Relaxed crystal structures

TiCuSiH (P4/nmm), relaxed in r2SCAN:
{"group": "P4/nmm", "origin": 2, "cell": {"a": 3.581, "c": 6.58}, "sites": [["Ti", "2c", 0.25, 0.25, 0.3621], ["Cu", "2a", 0.75, 0.25, 0], ["H", "2b", 0.75, 0.25, 0.5], ["Si", "2c", 0.25, 0.25, 0.7697]]}

NbCuSiH (P4/nmm), relaxed in r2SCAN:
{"group": "P4/nmm", "origin": 2, "cell": {"a": 3.502, "c": 7.261}, "sites": [["Nb", "2c", 0.25, 0.25, 0.3451], ["Cu", "2a", 0.75, 0.25, 0], ["H", "2b", 0.75, 0.25, 0.5], ["Si", "2c", 0.25, 0.25, 0.7777]]}

NbCuAlH (P4/nmm), relaxed in r2SCAN:
{"group": "P4/nmm", "origin": 2, "cell": {"a": 3.659, "c": 6.866}, "sites": [["Nb", "2c", 0.25, 0.25, 0.3639], ["Cu", "2a", 0.75, 0.25, 0], ["H", "2b", 0.75, 0.25, 0.5], ["Al", "2c", 0.25, 0.25, 0.7742]]}

TaCuAlH (P4/nmm), relaxed in r2SCAN:
{"group": "P4/nmm", "origin": 2, "cell": {"a": 3.667, "c": 6.757}, "sites": [["Ta", "2c", 0.25, 0.25, 0.3625], ["Cu", "2a", 0.75, 0.25, 0], ["H", "2b", 0.75, 0.25, 0.5], ["Al", "2c", 0.25, 0.25, 0.7741]]}

MoCuSi2 (P4/nmm), relaxed in r2SCAN:
{"group": "P4/nmm", "origin": 2, "cell": {"a": 3.487, "c": 8.783}, "sites": [["Mo", "2c", 0.25, 0.25, 0.2872], ["Cu", "2a", 0.75, 0.25, 0], ["Si", "2b", 0.75, 0.25, 0.5], ["Si", "2c", 0.25, 0.25, 0.81]]}

TaCuSi2 (P4/nmm), relaxed in r2SCAN:
{"group": "P4/nmm", "origin": 2, "cell": {"a": 3.57, "c": 8.707}, "sites": [["Ta", "2c", 0.25, 0.25, 0.274], ["Cu", "2a", 0.75, 0.25, 0], ["Si", "2b", 0.75, 0.25, 0.5], ["Si", "2c", 0.25, 0.25, 0.8162]]}
